Relaxed structures from a DFT study of a neutral Ga atom on Si's site in clean Si(001)-2×1, strained by −1.5% in its plane

They can include metastable forms and reference structures, such as a clean host or a free molecule. Learned potentials proposed many of the starting structures, and made any amorphous part.

A slab (GaH32Si223, net moment 1 μB), relaxed in r2SCAN+rVV10 with the first 64 atoms held:
256
Lattice="15.1441 0 0 0 15.1441 0 0 0 32.5" pbc="T T F"
H 1.122 1.893 6
H 2.664 1.893 6
H 4.908 1.893 6
H 6.45 1.893 6
H 8.694 1.893 6
H 10.236 1.893 6
H 12.48 1.893 6
H 14.022 1.893 6
H 1.122 5.679 6
H 2.664 5.679 6
H 4.908 5.679 6
H 6.45 5.679 6
H 8.694 5.679 6
H 10.236 5.679 6
H 12.48 5.679 6
H 14.022 5.679 6
H 1.122 9.465 6
H 2.664 9.465 6
H 4.908 9.465 6
H 6.45 9.465 6
H 8.694 9.465 6
H 10.236 9.465 6
H 12.48 9.465 6
H 14.022 9.465 6
H 1.122 13.251 6
H 2.664 13.251 6
H 4.908 13.251 6
H 6.45 13.251 6
H 8.694 13.251 6
H 10.236 13.251 6
H 12.48 13.251 6
H 14.022 13.251 6
Si 0 1.893 6.98
Si 3.786 1.893 6.98
Si 7.572 1.893 6.98
Si 11.358 1.893 6.98
Si 0 5.679 6.98
Si 3.786 5.679 6.98
Si 7.572 5.679 6.98
Si 11.358 5.679 6.98
Si 0 9.465 6.98
Si 3.786 9.465 6.98
Si 7.572 9.465 6.98
Si 11.358 9.465 6.98
Si 0 13.251 6.98
Si 3.786 13.251 6.98
Si 7.572 13.251 6.98
Si 11.358 13.251 6.98
Si 0 0 8.354
Si 3.786 0 8.354
Si 7.572 0 8.354
Si 11.358 0 8.354
Si 0 3.786 8.354
Si 3.786 3.786 8.354
Si 7.572 3.786 8.354
Si 11.358 3.786 8.354
Si 0 7.572 8.354
Si 3.786 7.572 8.354
Si 7.572 7.572 8.354
Si 11.358 7.572 8.354
Si 0 11.358 8.354
Si 3.786 11.358 8.354
Si 7.572 11.358 8.354
Si 11.358 11.358 8.354
Si 1.893 -0.001 9.723
Si 5.679 0 9.73
Si 9.465 0 9.722
Si 13.251 0 9.73
Si 1.893 3.786 9.723
Si 5.68 3.787 9.729
Si 9.465 3.787 9.722
Si 13.251 3.787 9.729
Si 1.893 7.571 9.723
Si 5.679 7.572 9.729
Si 9.465 7.572 9.722
Si 13.251 7.572 9.73
Si 1.894 11.359 9.723
Si 5.68 11.358 9.729
Si 9.465 11.358 9.722
Si 13.251 11.358 9.73
Si 1.893 1.893 11.093
Si 5.68 1.894 11.105
Si 9.465 1.894 11.092
Si 13.25 1.894 11.106
Si 1.893 5.679 11.094
Si 5.68 5.679 11.106
Si 9.465 5.679 11.093
Si 13.25 5.679 11.107
Si 1.894 9.464 11.092
Si 5.68 9.464 11.105
Si 9.465 9.465 11.092
Si 13.25 9.465 11.106
Si 1.893 13.251 11.096
Si 5.68 13.251 11.106
Si 9.464 13.251 11.092
Si 13.249 13.251 11.106
Si 0.007 1.894 12.471
Si 3.78 1.895 12.472
Si 7.581 1.895 12.473
Si 11.349 1.894 12.473
Si 0.006 5.679 12.474
Si 3.78 5.68 12.474
Si 7.58 5.679 12.474
Si 11.349 5.679 12.474
Si 0.009 9.464 12.471
Si 3.78 9.464 12.472
Si 7.581 9.464 12.473
Si 11.349 9.464 12.474
Si 0.004 13.25 12.473
Si 3.782 13.252 12.476
Si 7.58 13.251 12.474
Si 11.348 13.251 12.474
Si 0.014 0.001 13.844
Si 3.783 0.004 13.847
Si 7.59 0.002 13.847
Si 11.346 0.001 13.847
Si 0.007 3.785 13.848
Si 3.772 3.786 13.848
Si 7.581 3.786 13.85
Si 11.338 3.786 13.849
Si 0.016 7.573 13.847
Si 3.78 7.573 13.848
Si 7.59 7.572 13.849
Si 11.347 7.572 13.85
Si 0.007 11.355 13.846
Si 3.773 11.356 13.847
Si 7.582 11.356 13.848
Si 11.338 11.357 13.847
Si 1.898 0.003 15.237
Si 5.69 0.007 15.2
Si 9.468 0.003 15.25
Si 13.253 0.001 15.194
Si 1.889 3.787 15.244
Si 5.676 3.787 15.2
Si 13.243 3.784 15.197
Si 1.898 7.574 15.244
Si 5.686 7.572 15.198
Si 13.254 7.57 15.196
Si 13.243 11.349 15.194
Si 1.889 11.359 15.241
Si 5.678 11.355 15.199
Si 9.459 3.787 15.252
Si 9.469 7.57 15.253
Si 9.459 11.354 15.25
Si 13.257 13.246 16.548
Si 1.892 1.892 16.624
Si 5.688 1.899 16.57
Si 9.463 1.895 16.639
Si 13.242 1.892 16.563
Si 1.894 5.681 16.627
Si 5.682 5.68 16.564
Si 9.463 5.678 16.64
Si 13.249 5.678 16.56
Si 1.89 9.469 16.626
Si 5.685 9.462 16.567
Si 9.462 9.462 16.64
Si 13.238 9.459 16.566
Si 1.9 13.256 16.62
Si 5.683 13.253 16.556
Si 9.465 13.251 16.629
Si 3.82 1.897 17.964
Si 7.543 1.906 17.992
Si 11.387 1.894 17.983
Si 15.105 1.889 17.96
Si 3.822 5.685 17.968
Si 7.534 5.68 17.982
Si 11.396 5.675 17.975
Si 15.108 5.678 17.963
Si 11.384 9.448 17.988
Si 3.819 9.476 17.963
Si 7.538 9.455 17.988
Si 15.102 9.464 17.962
Si 11.402 13.241 17.955
Si 3.826 13.264 17.963
Si 7.536 13.255 17.969
Si 15.116 13.253 17.953
Si 3.829 0.009 19.343
Si 7.495 0 19.35
Si 3.863 3.788 19.334
Si 15.111 3.78 19.331
Si 3.811 7.586 19.334
Si 15.054 7.571 19.335
Si 3.867 11.373 19.334
Si 7.538 11.36 19.345
Si 11.442 11.356 19.34
Si 15.12 11.363 19.325
Si 11.401 15.125 19.333
Si 15.074 15.139 19.332
Si 7.545 3.802 19.377
Si 11.429 3.792 19.36
Si 7.492 7.562 19.372
Si 11.365 7.551 19.371
Si 1.873 0.006 20.597
Si 1.916 3.786 20.593
Si 1.855 7.581 20.591
Si 9.495 11.349 20.601
Si 1.923 11.364 20.594
Si 9.452 15.109 20.591
Si 9.501 3.8 20.652
Si 9.421 7.494 20.667
Si 5.655 0.022 20.837
Si 5.689 3.798 20.827
Si 13.288 3.778 20.819
Si 5.628 7.576 20.827
Si 13.217 7.562 20.825
Si 5.704 11.383 20.821
Si 13.295 11.367 20.807
Si 13.234 15.132 20.81
Si 9.484 1.859 21.918
Si 1.85 5.685 21.932
Si 9.487 9.436 21.932
Si 1.894 9.471 21.946
Si 1.899 13.256 21.944
Si 1.905 1.897 21.952
Si 9.469 13.23 21.975
Si 9.439 5.645 22.117
Si 13.272 1.875 22.218
Si 5.596 5.688 22.228
Si 13.267 5.666 22.239
Si 5.65 9.487 22.221
Si 13.281 9.475 22.208
Si 13.263 13.249 22.234
Si 5.683 13.272 22.248
Si 5.698 1.917 22.254
Si 7.666 9.543 23.441
Si 0.109 1.777 23.498
Si 7.729 1.85 23.469
Si 3.697 2.021 23.512
Si 11.28 1.955 23.465
Si 3.621 5.57 23.475
Si 0.093 5.793 23.504
Si 0.106 9.358 23.5
Si 3.676 9.591 23.512
Si 11.294 9.582 23.455
Si 11.279 13.119 23.515
Si 3.684 13.154 23.503
Si 0.111 13.367 23.5
Si 7.662 13.457 23.541
Si 11.331 5.499 23.559
Ga 7.437 5.757 23.708
Si 2.796 0.017 24.245
Si 0.984 3.786 24.243
Si 2.773 7.582 24.237
Si 0.996 11.362 24.245
Si 8.614 11.492 24.236
Si 10.371 15.119 24.24
Si 8.587 3.836 24.316
Si 10.571 7.553 24.266
Si 8.312 7.697 24.69
Si 0.585 0.002 25.002
Si 8.166 0.089 25.008
Si 10.829 3.697 24.998
Si 3.19 3.803 25.001
Si 0.565 7.578 25
Si 10.818 11.334 25.007
Si 3.206 11.373 25.006

A slab (GaH32Si223, net moment 1 μB), relaxed in r2SCAN+rVV10 with the first 64 atoms held:
256
Lattice="15.1441 0 0 0 15.1441 0 0 0 32.5" pbc="T T F"
H 1.122 1.893 6
H 2.664 1.893 6
H 4.908 1.893 6
H 6.45 1.893 6
H 8.694 1.893 6
H 10.236 1.893 6
H 12.48 1.893 6
H 14.022 1.893 6
H 1.122 5.679 6
H 2.664 5.679 6
H 4.908 5.679 6
H 6.45 5.679 6
H 8.694 5.679 6
H 10.236 5.679 6
H 12.48 5.679 6
H 14.022 5.679 6
H 1.122 9.465 6
H 2.664 9.465 6
H 4.908 9.465 6
H 6.45 9.465 6
H 8.694 9.465 6
H 10.236 9.465 6
H 12.48 9.465 6
H 14.022 9.465 6
H 1.122 13.251 6
H 2.664 13.251 6
H 4.908 13.251 6
H 6.45 13.251 6
H 8.694 13.251 6
H 10.236 13.251 6
H 12.48 13.251 6
H 14.022 13.251 6
Si 0 1.893 6.98
Si 3.786 1.893 6.98
Si 7.572 1.893 6.98
Si 11.358 1.893 6.98
Si 0 5.679 6.98
Si 3.786 5.679 6.98
Si 7.572 5.679 6.98
Si 11.358 5.679 6.98
Si 0 9.465 6.98
Si 3.786 9.465 6.98
Si 7.572 9.465 6.98
Si 11.358 9.465 6.98
Si 0 13.251 6.98
Si 3.786 13.251 6.98
Si 7.572 13.251 6.98
Si 11.358 13.251 6.98
Si 0 0 8.354
Si 3.786 0 8.354
Si 7.572 0 8.354
Si 11.358 0 8.354
Si 0 3.786 8.354
Si 3.786 3.786 8.354
Si 7.572 3.786 8.354
Si 11.358 3.786 8.354
Si 0 7.572 8.354
Si 3.786 7.572 8.354
Si 7.572 7.572 8.354
Si 11.358 7.572 8.354
Si 0 11.358 8.354
Si 3.786 11.358 8.354
Si 7.572 11.358 8.354
Si 11.358 11.358 8.354
Si 1.893 0 9.724
Si 5.679 0 9.729
Si 9.465 0 9.723
Si 13.251 0.001 9.729
Si 1.893 3.786 9.723
Si 5.679 3.787 9.729
Si 9.465 3.786 9.723
Si 13.251 3.786 9.73
Si 1.893 7.572 9.723
Si 5.679 7.571 9.729
Si 9.465 7.572 9.722
Si 13.251 7.572 9.729
Si 1.893 11.358 9.723
Si 5.679 11.358 9.729
Si 9.465 11.358 9.722
Si 13.251 11.357 9.729
Si 1.893 1.893 11.094
Si 5.679 1.894 11.105
Si 9.465 1.893 11.093
Si 13.251 1.894 11.106
Si 1.893 5.679 11.094
Si 5.679 5.679 11.107
Si 9.465 5.679 11.094
Si 13.251 5.679 11.107
Si 1.894 9.465 11.094
Si 5.68 9.464 11.105
Si 9.465 9.465 11.092
Si 13.251 9.464 11.106
Si 1.893 13.251 11.095
Si 5.679 13.251 11.105
Si 9.465 13.251 11.093
Si 13.25 13.251 11.102
Si 0.007 1.893 12.473
Si 3.78 1.895 12.473
Si 7.58 1.894 12.473
Si 11.35 1.895 12.474
Si 0.007 5.679 12.474
Si 3.779 5.68 12.475
Si 7.58 5.679 12.475
Si 11.35 5.68 12.474
Si 0.007 9.463 12.473
Si 3.781 9.464 12.473
Si 7.58 9.463 12.472
Si 11.349 9.464 12.473
Si 0.003 13.251 12.472
Si 3.78 13.251 12.474
Si 7.579 13.251 12.473
Si 11.352 13.251 12.472
Si 0.005 -0.001 13.846
Si 3.771 0.001 13.847
Si 7.58 0 13.846
Si 11.342 0 13.846
Si 0.017 3.786 13.849
Si 3.78 3.787 13.849
Si 7.588 3.786 13.849
Si 11.348 3.787 13.85
Si 0.009 7.572 13.85
Si 3.772 7.573 13.849
Si 7.58 7.572 13.849
Si 11.34 7.573 13.849
Si 0.012 11.357 13.845
Si 3.783 11.357 13.847
Si 7.588 11.356 13.846
Si 11.351 11.358 13.845
Si 5.675 0.003 15.198
Si 9.46 0 15.244
Si 13.244 0.004 15.198
Si 1.899 3.787 15.247
Si 5.686 3.788 15.201
Si 9.468 3.788 15.25
Si 13.255 3.787 15.198
Si 1.89 7.571 15.248
Si 5.676 7.572 15.201
Si 9.459 7.572 15.249
Si 13.245 7.572 15.198
Si 1.897 11.358 15.236
Si 5.688 11.354 15.201
Si 9.47 11.36 15.242
Si 13.253 11.351 15.199
Si 1.887 15.142 15.241
Si 1.89 1.889 16.623
Si 5.678 1.894 16.565
Si 9.464 1.891 16.629
Si 13.248 1.897 16.567
Si 1.901 5.679 16.634
Si 5.68 5.68 16.567
Si 9.458 5.68 16.638
Si 13.251 5.68 16.562
Si 1.893 9.471 16.622
Si 5.681 9.462 16.57
Si 9.466 9.47 16.628
Si 13.251 9.459 16.572
Si 1.898 13.247 16.621
Si 5.681 13.252 16.56
Si 9.459 13.251 16.628
Si 13.248 13.25 16.554
Si 3.813 1.89 17.965
Si 7.541 1.9 17.972
Si 11.388 1.899 17.976
Si 15.11 1.898 17.97
Si 3.827 5.68 17.979
Si 7.534 5.683 17.984
Si 11.392 5.679 17.969
Si 15.111 5.68 17.966
Si 3.813 9.464 17.967
Si 7.547 9.467 17.975
Si 11.388 9.46 17.978
Si 15.117 9.461 17.972
Si 3.824 13.245 17.966
Si 15.111 13.243 17.952
Si 7.535 13.253 17.976
Si 11.388 13.251 17.961
Si 7.529 0.008 19.349
Si 3.822 3.776 19.34
Si 15.072 3.793 19.346
Si 3.873 7.581 19.345
Si 15.138 7.567 19.348
Si 3.825 11.356 19.344
Si 11.389 11.363 19.34
Si 15.072 11.36 19.338
Si 3.862 15.138 19.337
Si 11.434 15.143 19.339
Si 15.119 15.132 19.32
Si 7.476 3.784 19.354
Si 11.379 3.795 19.355
Si 7.532 7.58 19.358
Si 11.433 7.562 19.355
Si 7.484 11.36 19.353
Si 9.489 0.004 20.606
Si 1.872 3.797 20.611
Si 9.422 3.814 20.625
Si 1.94 7.541 20.63
Si 9.49 7.562 20.628
Si 1.872 11.35 20.602
Si 9.435 11.366 20.602
Si 1.915 15.128 20.595
Si 5.638 3.789 20.823
Si 13.222 3.789 20.819
Si 5.703 7.594 20.822
Si 13.296 7.579 20.809
Si 5.645 11.361 20.846
Si 13.225 11.363 20.812
Si 5.695 15.134 20.83
Si 13.291 15.125 20.796
Si 1.883 1.884 21.924
Si 1.901 9.456 21.948
Si 9.475 1.913 21.956
Si 1.894 5.657 22.021
Si 9.457 5.675 22.037
Si 9.471 9.472 21.951
Si 1.893 13.242 21.957
Si 9.462 13.258 21.962
Si 5.625 1.894 22.208
Si 13.282 1.869 22.194
Si 13.281 5.692 22.224
Si 5.674 9.466 22.245
Si 13.267 9.473 22.217
Si 13.264 13.249 22.233
Si 5.666 13.254 22.25
Ga 5.609 5.695 22.263
Si 11.31 1.747 23.464
Si 3.641 1.836 23.491
Si 7.625 1.908 23.463
Si 0.102 1.98 23.48
Si 0.078 5.538 23.535
Si 11.327 5.852 23.51
Si 3.676 9.375 23.518
Si 11.282 9.382 23.485
Si 0.106 9.56 23.483
Si 7.683 9.556 23.505
Si 0.101 13.115 23.514
Si 7.66 13.111 23.519
Si 3.679 13.394 23.524
Si 11.271 13.366 23.498
Si 7.602 5.668 23.564
Si 3.661 5.831 23.626
Si 10.624 3.793 24.249
Si 2.78 11.385 24.244
Si 10.376 11.369 24.247
Si 0.989 15.125 24.241
Si 8.587 15.094 24.244
Si 2.729 3.837 24.284
Si 0.954 7.554 24.272
Si 8.634 7.59 24.294
Si 8.353 3.772 24.665
Si 3.195 0.046 25
Si 10.8 0.002 24.995
Si 0.509 3.738 25.02
Si 10.857 7.622 25.013
Si 0.57 11.331 25.005
Si 8.166 11.336 25.006
Si 3.136 7.633 25.058

A slab (GaH32Si223, net moment 1 μB), relaxed in r2SCAN+rVV10 with the first 64 atoms held:
256
Lattice="15.1441 0 0 0 15.1441 0 0 0 32.5" pbc="T T F"
H 1.122 1.893 6
H 2.664 1.893 6
H 4.908 1.893 6
H 6.45 1.893 6
H 8.694 1.893 6
H 10.236 1.893 6
H 12.48 1.893 6
H 14.022 1.893 6
H 1.122 5.679 6
H 2.664 5.679 6
H 4.908 5.679 6
H 6.45 5.679 6
H 8.694 5.679 6
H 10.236 5.679 6
H 12.48 5.679 6
H 14.022 5.679 6
H 1.122 9.465 6
H 2.664 9.465 6
H 4.908 9.465 6
H 6.45 9.465 6
H 8.694 9.465 6
H 10.236 9.465 6
H 12.48 9.465 6
H 14.022 9.465 6
H 1.122 13.251 6
H 2.664 13.251 6
H 4.908 13.251 6
H 6.45 13.251 6
H 8.694 13.251 6
H 10.236 13.251 6
H 12.48 13.251 6
H 14.022 13.251 6
Si 0 1.893 6.98
Si 3.786 1.893 6.98
Si 7.572 1.893 6.98
Si 11.358 1.893 6.98
Si 0 5.679 6.98
Si 3.786 5.679 6.98
Si 7.572 5.679 6.98
Si 11.358 5.679 6.98
Si 0 9.465 6.98
Si 3.786 9.465 6.98
Si 7.572 9.465 6.98
Si 11.358 9.465 6.98
Si 0 13.251 6.98
Si 3.786 13.251 6.98
Si 7.572 13.251 6.98
Si 11.358 13.251 6.98
Si 0 0 8.354
Si 3.786 0 8.354
Si 7.572 0 8.354
Si 11.358 0 8.354
Si 0 3.786 8.354
Si 3.786 3.786 8.354
Si 7.572 3.786 8.354
Si 11.358 3.786 8.354
Si 0 7.572 8.354
Si 3.786 7.572 8.354
Si 7.572 7.572 8.354
Si 11.358 7.572 8.354
Si 0 11.358 8.354
Si 3.786 11.358 8.354
Si 7.572 11.358 8.354
Si 11.358 11.358 8.354
Si 1.893 0 9.723
Si 5.679 0.001 9.729
Si 9.465 0 9.723
Si 13.251 0.001 9.729
Si 1.893 3.786 9.723
Si 5.679 3.786 9.729
Si 9.465 3.786 9.723
Si 13.251 3.786 9.73
Si 1.893 7.571 9.722
Si 5.679 7.571 9.729
Si 9.465 7.572 9.723
Si 13.251 7.572 9.729
Si 1.893 11.358 9.723
Si 5.679 11.358 9.729
Si 9.465 11.358 9.723
Si 13.251 11.357 9.729
Si 1.893 1.893 11.093
Si 5.679 1.894 11.106
Si 9.465 1.893 11.093
Si 13.251 1.894 11.107
Si 1.893 5.679 11.094
Si 5.679 5.679 11.106
Si 9.465 5.679 11.094
Si 13.252 5.679 11.106
Si 1.893 9.465 11.092
Si 5.679 9.464 11.105
Si 9.465 9.465 11.094
Si 13.252 9.464 11.106
Si 1.893 13.251 11.094
Si 5.678 13.251 11.105
Si 9.465 13.251 11.095
Si 13.252 13.251 11.102
Si 0.008 1.894 12.474
Si 3.778 1.894 12.473
Si 7.579 1.894 12.473
Si 11.35 1.894 12.474
Si 0.008 5.679 12.474
Si 3.778 5.68 12.475
Si 7.579 5.679 12.475
Si 11.351 5.68 12.474
Si 0.009 9.464 12.473
Si 3.778 9.464 12.473
Si 7.578 9.463 12.473
Si 11.351 9.464 12.473
Si 0.005 13.251 12.472
Si 3.779 13.251 12.473
Si 7.577 13.25 12.474
Si 11.355 13.251 12.471
Si 0.016 -0.001 13.846
Si 3.778 0.001 13.846
Si 7.587 0 13.847
Si 11.353 0 13.846
Si 0.01 3.787 13.85
Si 3.77 3.787 13.849
Si 7.578 3.786 13.849
Si 11.341 3.787 13.849
Si 0.018 7.572 13.849
Si 3.778 7.573 13.849
Si 7.586 7.572 13.849
Si 11.35 7.572 13.85
Si 0.007 11.357 13.846
Si 3.77 11.357 13.846
Si 7.576 11.356 13.847
Si 11.346 11.358 13.845
Si 1.897 0 15.244
Si 5.682 0.002 15.198
Si 13.258 0.004 15.198
Si 1.89 3.789 15.25
Si 5.673 3.788 15.201
Si 9.459 3.788 15.247
Si 13.247 3.788 15.198
Si 1.899 7.572 15.25
Si 5.682 7.571 15.201
Si 9.468 7.571 15.248
Si 13.258 7.572 15.198
Si 1.888 11.36 15.242
Si 5.67 11.354 15.201
Si 9.461 11.358 15.236
Si 13.249 11.351 15.199
Si 9.472 15.142 15.241
Si 1.893 1.891 16.63
Si 5.679 1.894 16.565
Si 9.468 1.889 16.623
Si 13.255 1.898 16.567
Si 1.899 5.681 16.638
Si 5.678 5.68 16.567
Si 9.458 5.679 16.634
Si 13.251 5.68 16.563
Si 1.892 9.47 16.628
Si 5.677 9.461 16.57
Si 9.465 9.471 16.623
Si 13.251 9.459 16.572
Si 9.46 13.247 16.621
Si 13.254 13.25 16.554
Si 1.899 13.252 16.628
Si 5.677 13.252 16.56
Si 3.817 1.899 17.972
Si 7.545 1.891 17.964
Si 11.393 1.897 17.969
Si 15.115 1.901 17.977
Si 3.824 5.682 17.985
Si 7.532 5.68 17.98
Si 11.391 5.68 17.967
Si 15.11 5.68 17.97
Si 3.811 9.466 17.975
Si 7.544 9.465 17.967
Si 11.385 9.461 17.973
Si 15.114 9.461 17.977
Si 7.534 13.246 17.966
Si 11.391 13.242 17.953
Si 3.823 13.253 17.977
Si 15.114 13.252 17.961
Si 3.828 0.008 19.349
Si 15.069 -0.001 19.339
Si 7.537 3.776 19.341
Si 11.432 3.792 19.346
Si 7.484 7.582 19.346
Si 11.364 7.567 19.349
Si 7.534 11.356 19.344
Si 11.43 11.359 19.339
Si 15.113 11.364 19.34
Si 7.497 15.139 19.336
Si 11.384 15.132 19.32
Si 3.882 3.783 19.355
Si 15.125 3.796 19.357
Si 3.824 7.58 19.358
Si 15.069 7.564 19.356
Si 3.873 11.36 19.352
Si 1.869 0.005 20.607
Si 1.937 3.815 20.627
Si 9.488 3.794 20.61
Si 9.418 7.542 20.63
Si 1.868 7.563 20.629
Si 1.922 11.367 20.602
Si 9.486 11.351 20.604
Si 9.443 15.129 20.594
Si 5.72 3.788 20.823
Si 13.282 3.79 20.819
Si 5.654 7.592 20.821
Si 13.207 7.58 20.81
Si 5.712 11.362 20.845
Si 13.278 11.364 20.813
Si 5.663 15.133 20.83
Si 13.212 15.124 20.797
Si 9.475 1.882 21.927
Si 9.458 9.456 21.949
Si 1.886 1.913 21.957
Si 1.902 5.677 22.039
Si 9.466 5.656 22.017
Si 1.888 9.474 21.953
Si 9.463 13.244 21.957
Si 1.898 13.259 21.962
Si 5.733 1.893 22.209
Si 13.222 1.869 22.195
Si 13.224 5.693 22.223
Si 5.682 9.465 22.242
Si 13.238 9.474 22.219
Si 13.24 13.249 22.234
Si 5.692 13.254 22.248
Ga 5.748 5.693 22.263
Si 0.049 1.745 23.464
Si 7.717 1.83 23.494
Si 3.734 1.91 23.464
Si 11.259 1.982 23.481
Si 11.281 5.542 23.531
Si 0.03 5.852 23.513
Si 0.078 9.381 23.488
Si 7.68 9.372 23.515
Si 3.675 9.556 23.505
Si 11.254 9.562 23.483
Si 3.699 13.113 23.518
Si 11.256 13.119 23.512
Si 0.09 13.362 23.499
Si 7.678 13.393 23.525
Si 3.756 5.666 23.566
Si 7.699 5.825 23.62
Si 0.735 3.791 24.245
Si 0.991 11.367 24.247
Si 8.567 11.382 24.247
Si 2.772 15.096 24.244
Si 10.37 15.128 24.241
Si 8.628 3.831 24.283
Si 2.727 7.589 24.296
Si 10.405 7.557 24.269
Si 3.004 3.771 24.669
Si 0.559 0 24.994
Si 8.165 0.042 25.003
Si 10.85 3.742 25.017
Si 0.505 7.622 25.016
Si 8.222 7.629 25.049
Si 3.201 11.336 25.009
Si 10.78 11.334 24.998
